Relaxed surfaces of GeSiO4 (P3121)

Miller indices refer to the conventional cell with roughly a = 5.0 Å, c = 11.1 Å. A slab's termination, or an adsorbate's site, needn't be the most stable one. Unless it was free, the lattice is the bulk crystal's, which may come from another functional.

A (10-10) slab (18 Ge, 72 O and 18 Si atoms), relaxed in r2SCAN with the first 40 atoms held:
108
Lattice="9.9009 0 0 0 11.0592 0 0 0 26.7616" pbc="T T F"
Si 4.746 1.843 11.237
Si 9.696 1.843 11.237
Ge 4.741 7.373 11.237
Ge 9.692 7.373 11.237
O 0.733 3.087 11.693
O 5.684 3.087 11.693
O 0.776 8.701 11.774
O 5.727 8.701 11.774
O 3.79 1.328 12.44
O 8.74 1.328 12.44
O 3.741 6.774 12.518
O 8.692 6.774 12.518
O 2.951 4.285 12.974
O 7.902 4.285 12.974
O 2.859 9.731 12.977
O 7.81 9.731 12.977
Ge 1.342 3.686 13.2
Ge 6.293 3.686 13.2
Si 1.34 9.216 13.204
Si 6.29 9.216 13.204
Ge 3.817 0 13.562
Ge 8.768 0 13.562
Si 3.815 5.53 13.558
Si 8.766 5.53 13.558
O 0.384 5.015 13.785
O 5.335 5.015 13.785
O 0.476 10.46 13.788
O 5.426 10.46 13.788
O 1.266 7.972 14.244
O 6.216 7.972 14.244
O 1.315 2.358 14.322
O 6.265 2.358 14.322
O 3.252 6.044 14.987
O 8.202 6.044 14.987
O 3.209 0.599 15.068
O 8.159 0.599 15.068
Si 2.271 1.843 15.524
Si 7.221 1.843 15.524
Ge 2.266 7.373 15.524
Ge 7.216 7.373 15.524
O 9.284 3.026 7.345
O 4.498 8.641 7.411
O 2.466 3.365 7.59
O 7.819 9.012 7.632
Ge 6.204 8.418 7.863
Si 0.915 2.981 8.035
O 6.389 6.734 8.09
O 1.056 1.366 8.194
O 6.811 1.697 8.324
O 5.034 4.454 8.357
O 1.097 6.616 8.403
Ge 8.069 2.977 8.629
O 0.383 9.712 8.601
Ge 3.542 3.782 8.948
Si 4.025 9.332 8.867
Si 8.788 9.254 8.975
O 5.65 9.931 8.99
O 2.958 10.505 8.984
O 7.467 4.545 9.091
Si 6.108 5.442 9.059
Ge 1.292 0.01 9.213
O 0.647 4.012 9.243
Ge 6.687 0.356 9.456
Si 1.317 5.545 9.488
O 8.141 10.55 9.745
O 3.895 2.333 9.928
O 2.879 5.074 9.881
O 8.658 7.985 9.959
O 3.835 8.177 9.966
O 8.64 2.219 10.091
O 5.698 6.068 10.518
O 0.811 0.606 10.783
O 5.76 0.633 10.874
O 0.74 5.965 10.973
O 3.225 8.776 15.786
O 8.229 3.056 15.888
O 3.29 3.078 15.979
O 8.168 8.68 16.244
O 1.218 1.466 16.673
O 6.366 1.354 16.831
O 6.305 6.568 16.793
O 1.236 6.76 16.804
O 5.357 9.671 16.88
O 0.716 4.195 17.02
Ge 9.16 3.333 17.304
Si 3.796 9.198 17.273
O 3.124 10.731 17.517
Ge 3.767 3.674 17.551
Si 8.582 9.305 17.702
O 0.041 10.2 17.669
O 5.433 4.24 17.777
O 8.124 4.817 17.772
Si 1.363 5.491 17.788
Ge 6.017 10.965 17.814
Si 6.498 5.416 17.894
Ge 0.641 0.71 18.132
O 2.859 5.033 18.162
O 9.283 1.99 18.434
O 3.575 8.128 18.357
O 7.51 10.295 18.406
O 3.531 2.318 18.569
Si 3.389 0.703 18.725
O 8.864 8.014 18.671
Ge 8.678 6.33 18.899
O 0.392 5.735 19.13
O 4.94 0.32 19.171
O 6.971 6.108 19.349
O 1.857 0.658 19.415
